Relaxed crystal structures

NaSr2NdTi4O12 (P-42m), relaxed in r2SCAN+rVV10:
{"group": "P-42m", "cell": {"a": 5.44, "c": 7.808}, "sites": [["Na", "1a", 0, 0, 0], ["Sr", "1b", 0.5, 0.5, 0.5], ["Sr", "1c", 0, 0, 0.5], ["Nd", "1d", 0.5, 0.5, 0], ["Ti", "4m", 0, 0.5, 0.2468], ["O", "2e", 0.5, 0, 0], ["O", "2f", 0.5, 0, 0.5], ["O", "4n", 0.2165, 0.2165, 0.2484], ["O", "4n", 0.2945, 0.2945, 0.7579]]}

Sr5Ti2N6 (C2/c), relaxed in r2SCAN+rVV10:
{"group": "C2/c", "cell": {"a": 10.543, "b": 6.772, "c": 13.576, "beta": 101.73}, "sites": [["Sr", "4e", 0, 0.1431, 0.25], ["Sr", "8f", 0.0417, 0.2365, 0.0009], ["Sr", "8f", 0.1561, 0.3813, 0.7213], ["Ti", "8f", 0.2236, 0.39, 0.4282], ["N", "8f", 0.0549, 0.4835, 0.3755], ["N", "8f", 0.1478, 0.026, 0.6447], ["N", "8f", 0.2122, 0.1011, 0.427]]}

Sr4HfTi3O12 (Cmmm), relaxed in r2SCAN+rVV10:
{"group": "Cmmm", "cell": {"a": 7.9, "b": 15.776, "c": 3.967}, "sites": [["Sr", "8p", 0.2423, 0.1278, 0], ["Hf", "2c", 0.5, 0, 0.5], ["Ti", "2d", 0, 0, 0.5], ["Ti", "4j", 0, 0.2492, 0.5], ["O", "2a", 0, 0, 0], ["O", "2b", 0.5, 0, 0], ["O", "4f", 0.25, 0.25, 0.5], ["O", "4h", 0.2417, 0, 0.5], ["O", "4i", 0, 0.2466, 0], ["O", "4j", 0, 0.1249, 0.5], ["O", "4j", 0, 0.3696, 0.5]]}
